Relaxed surfaces of Ni2GeO4 (Fd-3m)

Miller indices refer to the conventional cell with roughly a = 8.2 Å. A slab's termination, or an adsorbate's site, needn't be the most stable one. Unless it was free, the lattice is the bulk crystal's, which may come from another functional.

A (100) slab (8 Ge, 16 Ni and 32 O atoms), relaxed in r2SCAN:
56
Lattice="5.8139 0 0 0 5.8139 0 0 0 30.4261" pbc="T T F"
O 1.518 1.602 6.899
O 1.518 4.212 6.899
Ni 2.176 0 7.129
Ge 1.497 2.907 8
O 2.898 0 9.013
O 3.011 2.907 9.034
O 5.799 2.907 9.026
O 5.787 0 9.107
Ni 4.405 1.414 9.101
Ni 4.405 4.4 9.101
Ge 1.435 0 10.082
O 1.48 1.463 11.103
O 4.374 1.456 11.115
Ni 0.023 2.907 11.09
Ni 2.93 2.907 11.088
O 1.48 4.351 11.103
O 4.374 4.357 11.115
Ge 4.379 0 12.143
O 0.025 0 13.159
O 2.923 0 13.164
Ni 1.475 1.457 13.158
O 0.022 2.907 13.153
O 2.926 2.907 13.157
Ni 1.475 4.356 13.158
Ge 4.381 2.907 14.184
Ni 0.021 0 15.21
Ni 2.928 0 15.213
O 1.475 1.451 15.212
O 4.382 1.451 15.213
O 1.475 4.362 15.212
O 4.382 4.362 15.213
Ge 1.474 2.907 16.241
O 0.016 0 17.262
O 2.932 0 17.266
Ni 4.382 1.458 17.269
O 0.019 2.907 17.268
O 2.928 2.907 17.273
Ni 4.382 4.356 17.269
Ge 1.472 0 18.282
O 1.468 1.456 19.31
O 4.385 1.465 19.321
Ni 0.024 2.907 19.335
Ni 2.928 2.907 19.339
O 4.385 4.349 19.321
O 1.468 4.358 19.31
Ge 4.34 0 20.339
O 2.883 0 21.321
Ni 1.5 1.415 21.327
Ni 1.5 4.399 21.327
O 5.807 0 21.396
O 0.108 2.907 21.39
O 2.896 2.907 21.411
Ge 4.413 2.907 22.429
Ni 5.107 0 23.29
O 4.451 1.601 23.529
O 4.451 4.213 23.529

A (100) slab (8 Ge, 16 Ni and 32 O atoms, net moment 2 μB), relaxed in r2SCAN with the first 21 atoms held:
56
Lattice="5.8139 0 0 0 5.8139 0 0 0 29.3974" pbc="T T F"
O 1.453 1.455 12.13
O 4.36 1.455 12.128
Ni 0 2.907 12.129
Ni 2.907 2.907 12.129
O 1.453 4.359 12.13
O 4.36 4.359 12.128
Ge 4.36 0 13.157
O 0.001 0 14.185
O 2.906 0 14.185
Ni 1.453 1.453 14.184
O 0.001 2.907 14.183
O 2.906 2.907 14.183
Ni 1.453 4.36 14.184
Ge 4.36 2.907 15.212
Ni 0 0 16.24
Ni 2.907 0 16.24
O 1.453 1.452 16.239
O 4.36 1.452 16.241
O 1.453 4.362 16.239
O 4.36 4.362 16.241
Ge 1.453 2.907 17.268
Ge 4.36 2.907 6.931
O 1.453 1.445 8.003
O 4.36 1.416 8.009
O 1.453 4.369 8.003
O 4.36 4.398 8.009
Ni 0.056 0 8.1
Ni 2.851 0 8.1
Ge 1.453 2.907 9.015
O 2.912 0 10.094
O 5.809 0 10.094
Ni 4.36 1.46 10.064
O 2.91 2.907 10.067
O 5.811 2.907 10.067
Ni 4.36 4.354 10.064
Ge 1.453 0 11.115
O 2.925 0 18.275
O 5.796 0 18.275
Ni 4.36 1.458 18.308
O 2.916 2.907 18.294
O 5.805 2.907 18.294
Ni 4.36 4.356 18.308
Ge 1.453 0 19.265
O 1.453 1.457 20.268
O 1.453 4.357 20.268
O 4.36 1.457 20.396
Ni 2.909 2.907 20.376
Ni 5.812 2.907 20.376
O 4.36 4.356 20.396
Ge 4.36 0 21.448
Ni 1.453 1.454 22.274
O 0.292 2.907 22.303
O 2.615 2.907 22.303
Ni 1.453 4.36 22.274
O 0.106 0 22.357
O 2.801 0 22.357

A (311) slab (20 Ge, 40 Ni and 80 O atoms), relaxed in r2SCAN:
140
Lattice="10.07 0 0 -3.3567 11.1328 0 0 0 26.3753" pbc="T T F"
Ni 0.879 10.896 7.361
O 4.358 4.217 7.5
O 3.468 7.274 7.495
O 5.02 1.46 7.572
O -0.76 4.317 7.619
O -2.469 9.876 7.637
O 2.468 9.916 7.573
O 0.188 1.591 7.782
O -1.464 7.126 7.773
Ni 4.719 5.98 8.124
Ge 6.029 9.373 8.135
Ni 6.626 0.483 8.224
Ge 7.753 3.876 8.167
Ni 1.613 0.51 8.286
Ni 0.864 3.301 8.284
Ni 0.033 6.069 8.283
Ni -0.879 8.81 8.272
Ge 4.242 2.817 8.469
Ge 2.575 8.356 8.468
O 7.541 2.238 8.779
O 2.569 2.261 8.815
O 1.64 5.045 8.846
O 6.688 5.094 8.805
O 5.88 7.772 8.815
O 0.879 7.882 8.81
O 5 10.652 8.783
O -0.086 10.602 8.927
Ni 9.261 1.281 9.419
Ni 7.577 6.825 9.403
O 0.84 0.241 10.137
O 5.86 0.251 10.079
O -0.013 3.042 10.13
O 5.064 3.02 10.084
O -0.842 5.808 10.129
O 4.17 5.81 10.053
O -1.678 8.615 10.135
O 3.376 8.634 10.083
Ge 2.475 5.297 10.353
Ge 0.832 10.882 10.456
Ni 1.685 2.036 10.698
Ni 6.707 2.015 10.711
Ni 5.847 4.812 10.681
Ni 0.011 7.586 10.693
Ni 5.011 7.565 10.682
Ni 4.188 10.382 10.712
Ge -0.828 4.305 11.072
Ge -2.512 9.866 11.078
O 3.348 1.018 11.349
O 8.382 1.009 11.315
O 2.515 3.792 11.326
O 7.544 3.794 11.308
O 1.679 6.582 11.319
O 6.696 6.573 11.304
O 0.839 9.354 11.342
O 5.865 9.356 11.308
Ni 4.201 2.794 11.919
Ni 2.531 8.345 11.915
O 0.836 1.771 12.564
O 5.877 1.772 12.572
O 0.002 4.553 12.615
O 5.042 4.558 12.564
O -0.844 7.336 12.561
O 4.203 7.34 12.566
O -1.676 10.124 12.618
O 3.359 10.125 12.575
Ge 9.225 1.265 12.872
Ge 7.54 6.826 12.851
Ni 2.511 0.764 13.207
Ni 1.677 3.543 13.187
Ni 6.712 3.544 13.188
Ni 0.849 6.32 13.169
Ni -0.001 9.111 13.187
Ni 5.035 9.11 13.188
Ge 5.888 0.26 13.526
Ge 4.202 5.821 13.505
O 3.353 2.534 13.761
O 8.384 2.527 13.813
O 2.521 5.314 13.812
O 7.548 5.315 13.804
O 1.676 8.095 13.756
O 6.712 8.093 13.803
O 0.844 10.883 13.816
O 5.869 10.879 13.81
Ni -0.844 4.289 14.457
Ni -2.528 9.872 14.461
O 0.841 3.293 15.049
O 0.008 6.066 15.024
O -0.837 8.864 15.034
O 1.679 0.502 15.055
O 6.733 0.514 15.072
O 5.882 3.294 15.07
O 5.043 6.077 15.063
O 4.208 8.863 15.07
Ge 4.184 2.783 15.302
Ge 2.512 8.354 15.294
Ni 7.583 2.273 15.698
Ni 1.667 5.05 15.679
Ni 6.716 5.075 15.664
Ni 5.887 7.835 15.665
Ni -0.012 10.633 15.686
Ni 5.058 10.656 15.691
Ge -0.829 7.336 15.919
Ge 0.883 1.787 16.021
O 4.198 1.282 16.245
O 2.51 6.847 16.232
O 1.685 9.605 16.241
O 9.257 1.275 16.322
O 3.371 4.045 16.25
O 8.361 4.065 16.293
O 7.568 6.835 16.298
O 6.697 9.582 16.295
Ni 5.851 0.263 16.975
Ni 4.151 5.812 16.96
O 0.088 7.612 17.445
O 1.717 2.035 17.527
O 6.736 1.999 17.574
O 0.789 4.822 17.557
O 5.879 4.853 17.597
O 5.07 7.564 17.596
O -0.874 10.333 17.565
O 4.197 10.446 17.564
Ge -0.883 4.262 17.907
Ge -2.57 9.857 17.91
Ni 3.326 1.017 18.091
Ni 2.488 3.776 18.093
Ni 1.744 6.569 18.098
Ni 0.884 9.402 18.101
Ge 5.657 3.212 18.184
Ni 6.811 6.603 18.155
Ge 4.033 8.843 18.221
Ni 8.721 1.102 18.255
O 3.162 5.495 18.604
O 1.47 11.089 18.604
O 4.12 2.767 18.772
O -1.667 5.609 18.81
O -2.467 8.301 18.811
O 2.479 8.339 18.754
O 9.084 2.862 18.876
O 6.612 10.941 18.884
Ni -0.882 7.303 19.008

A (210) slab (12 Ge, 24 Ni and 48 O atoms), relaxed in r2SCAN with the first 34 atoms held:
84
Lattice="8.2221 0 0 4.111 9.1926 0 0 0 25.0137" pbc="T T F"
O 2.055 3.678 10.668
O 6.168 3.676 10.669
Ni 8.222 3.677 10.668
O 4.112 8.274 10.67
Ni 6.167 8.273 10.668
O 8.221 8.273 10.667
Ge 3.083 2.298 11.128
O 2.055 0.918 11.588
O 6.168 0.921 11.587
Ni 8.222 0.919 11.588
O 4.11 5.516 11.589
O 8.223 5.515 11.586
Ni 10.278 5.516 11.588
Ge 9.25 8.733 12.047
O 4.112 2.758 12.508
Ni 6.167 2.758 12.507
O 8.221 2.757 12.506
Ni 4.111 7.354 12.507
O 6.166 7.355 12.506
O 10.279 7.353 12.507
Ge 7.194 5.975 12.966
O 0.001 0 13.425
Ni 2.056 0 13.426
O 4.11 0 13.427
O 2.056 4.598 13.426
Ni 4.111 4.596 13.426
O 6.166 4.595 13.427
Ge 9.25 3.217 13.886
O 2.056 1.837 14.346
Ni 4.111 1.839 14.345
O 6.166 1.84 14.345
O 4.11 6.434 14.344
O 8.223 6.435 14.347
Ni 10.278 6.435 14.345
O 6.193 5.569 6.828
O 8.43 1.302 6.889
Ni 11.379 9.144 7.113
Ge 6.899 4.33 7.698
O 3.958 7.544 7.813
O 2.238 2.833 7.938
O 6.077 2.808 7.892
Ni 6.07 7.299 7.851
O 7.985 7.472 7.998
Ni 4.144 2.854 8.089
Ge 1.135 1.508 8.345
O 2.043 0.039 8.788
O 8.261 4.582 8.782
Ni 8.195 9.131 8.839
O 10.288 9.153 8.757
Ni 2.127 4.564 8.856
O 4.105 4.619 8.874
Ge 11.296 7.752 9.324
Ni 6.205 1.801 9.691
O 8.246 1.869 9.739
O 6.115 6.433 9.723
O 10.253 6.379 9.729
Ni 8.196 6.472 9.667
O 4.143 1.808 9.76
Ge 5.126 5.054 10.235
Ge 7.149 0.444 14.753
O 8.209 3.732 15.223
O 4.075 3.634 15.267
Ni 6.124 3.801 15.279
O 10.282 8.24 15.254
O 6.182 8.317 15.315
Ni 8.236 8.275 15.375
Ge 5.133 6.923 15.773
Ni 8.159 5.573 16.146
O 8.148 0.816 16.196
Ni 2.004 0.907 16.161
O 6.183 5.593 16.164
O 4.077 0.982 16.259
O 10.37 5.285 16.446
Ge 3.044 3.786 16.737
Ni 8.173 2.678 16.882
O 6.355 2.892 16.959
O 8.511 7.214 17.006
Ni 10.332 7.16 16.997
O 1.792 2.586 17.07
O 4.102 7.404 17.147
Ge 5.073 1.849 17.521
Ni 11.492 9.04 17.752
O 4.054 3.211 18.089
O 5.961 0.696 18.498

A (310) slab (16 Ge, 32 Ni and 64 O atoms), relaxed in r2SCAN:
112
Lattice="8.2221 0 0 0 13.0003 0 0 0 24.3814" pbc="T T F"
O 4.032 4.654 6.846
O 4.015 11.083 6.995
Ni 2.188 11.183 7.332
Ge 5.193 9.738 7.48
O 1.994 0.028 7.592
O 6.163 6.719 7.57
Ni 4.241 6.471 7.67
Ni 4.097 12.95 7.675
O 5.949 0.156 7.788
O 2.304 6.721 7.804
Ge 3.37 3.546 7.9
O 4.105 1.994 8.222
O 8.148 1.968 8.309
O 4.002 8.494 8.27
Ni 6.177 1.925 8.386
O 0.161 8.43 8.361
Ni 2.085 8.401 8.395
Ge 7.214 7.149 8.847
Ge 0.962 0.671 8.893
O 1.99 3.918 8.912
O 6.193 10.438 8.924
O 6.163 3.822 8.988
Ni 8.133 3.842 8.976
O 2.006 10.305 8.996
Ni 8.187 10.277 9.001
O 8.219 5.798 9.527
Ni 6.144 12.335 9.522
O 8.216 12.288 9.516
O 4.149 5.795 9.604
Ni 2.048 5.888 9.554
O 4.034 12.331 9.607
O 2.027 1.297 10.211
Ni 4.079 1.283 10.237
Ni 4.159 7.776 10.218
O 6.206 7.8 10.238
O 6.135 1.278 10.299
Ge 5.198 4.521 10.276
O 2.094 7.811 10.325
Ge 3.075 11.017 10.299
Ni 2.038 3.243 10.875
O 4.094 3.234 10.877
O 8.214 3.255 10.912
O 4.11 9.722 10.907
Ni 6.159 9.74 10.853
O 8.219 9.759 10.928
O 2.043 5.189 11.516
Ni 8.221 5.214 11.524
O 6.157 11.69 11.492
Ni 8.202 11.721 11.515
Ge 7.182 1.952 11.572
O 6.187 5.205 11.582
Ge 1.026 8.453 11.589
O 2.028 11.684 11.558
Ni 2.055 0.644 12.193
O 4.096 0.65 12.178
O 0.007 0.65 12.191
O 4.119 7.15 12.191
Ni 6.166 7.157 12.189
O 8.207 7.151 12.204
O 2.076 2.595 12.8
Ge 3.071 5.849 12.809
O 6.139 9.117 12.823
Ge 5.137 12.347 12.793
Ni 4.11 2.586 12.857
O 6.154 2.612 12.866
O 2.046 9.111 12.889
Ni 4.091 9.08 12.866
O 4.103 4.546 13.47
Ni 6.149 4.557 13.507
O 8.205 4.567 13.504
O 4.108 11.042 13.454
Ni 2.048 11.06 13.528
O 8.221 11.079 13.475
O 2.094 0.001 14.144
Ge 1.087 3.28 14.106
O 2.024 6.523 14.083
Ni 8.19 6.518 14.145
Ge 7.186 9.784 14.082
O 6.205 12.99 14.057
Ni 0.048 0.025 14.164
O 6.138 6.504 14.171
Ni 6.159 1.913 14.827
O 0.038 2.005 14.778
O 8.145 8.47 14.775
O 4.108 2.002 14.855
Ni 2.033 8.466 14.86
O 4.105 8.512 14.866
O 2.052 3.978 15.394
Ni 4.022 3.959 15.406
Ni 4.076 10.524 15.381
O 6.117 10.495 15.385
Ge 3.103 0.651 15.535
O 6.101 3.882 15.47
Ge 5.073 7.129 15.488
O 2.082 10.363 15.458
Ni 2.067 5.875 15.996
O 4.272 12.371 16.021
Ni 6.196 12.4 15.987
O 4.038 5.832 16.073
O 8.113 12.307 16.112
O 8.216 5.807 16.159
Ge 7.48 4.255 16.482
O 6.415 1.079 16.577
O 1.837 7.645 16.594
Ni 0.13 1.33 16.711
Ni 8.208 7.851 16.707
O 2.051 1.081 16.812
O 6.105 7.773 16.79
Ge 1.081 11.062 16.901
Ni 6.299 9.618 17.05
O 8.126 9.718 17.386
O 8.143 3.147 17.536
